Relaxed structures from a DFT study of a free-standing (100) film of 6 cation layers cut from polar orthorhombic (Pca21) Hf0.5Zr0.5O2; polar axis c, Hf and Zr in alternate planes, at -3% biaxial strain, bare

They can include metastable forms, forms that only their symmetry keeps from distorting, and reference structures, such as a clean host or a free molecule. Many lattices were held, and may come from another functional. Learned potentials proposed many of the starting structures, and made any amorphous part.

A bulk crystal (Hf0.5Zr0.5O2), relaxed in r2SCAN+rVV10 with the lattice of the film's plane held:
{"group": "Pc", "cell": {"a": 4.91, "b": 4.888, "c": 5.358, "beta": 90.1}, "sites": [["Hf", "2a", 0.2371, 0.2714, 0.5363], ["O", "2a", 0.1285, 0.0835, 0.8758], ["O", "2a", 0.4834, 0.4501, 0.2618], ["O", "2a", 0.626, 0.0889, 0.6186], ["O", "2a", 0.9865, 0.4506, 0.2407], ["Zr", "2a", 0.7365, 0.27, 0.9668]]}

A film (6 Hf, 24 O and 6 Zr atoms), relaxed in r2SCAN+rVV10:
36
Lattice="4.8875 0 0 0 4.9096 0 0 0 29.7" pbc="T T F"
O 2.437 2.362 7.004
O 0.029 0.171 7.19
Zr 1.27 3.665 7.92
Hf 3.614 1.265 8.207
O 4.655 2.842 8.846
O 2.312 4.867 9.164
O 2.315 2.405 9.661
O 4.608 0.481 10.041
Zr 3.619 3.648 10.624
Hf 1.332 1.198 10.973
O 0.389 2.975 11.506
O 2.665 4.864 12.011
O 2.677 2.396 12.29
O 0.38 0.561 12.787
Zr 1.327 3.624 13.323
Hf 3.585 1.173 13.679
O 4.512 3.011 14.177
O 2.243 4.852 14.743
O 2.242 2.382 14.965
O 4.536 0.564 15.484
Zr 3.594 3.621 16.015
Hf 1.337 1.159 16.373
O 0.401 2.987 16.877
O 2.679 4.848 17.417
O 2.663 2.376 17.699
O 0.364 0.507 18.154
Zr 1.315 3.625 18.727
Hf 3.605 1.157 19.064
O 4.6 2.873 19.641
O 2.292 4.847 20.046
O 2.327 2.375 20.53
O 4.643 0.341 20.809
Zr 3.62 3.68 21.532
Hf 1.278 1.154 21.704
O 0.093 2.581 22.478
O 2.441 4.828 22.696
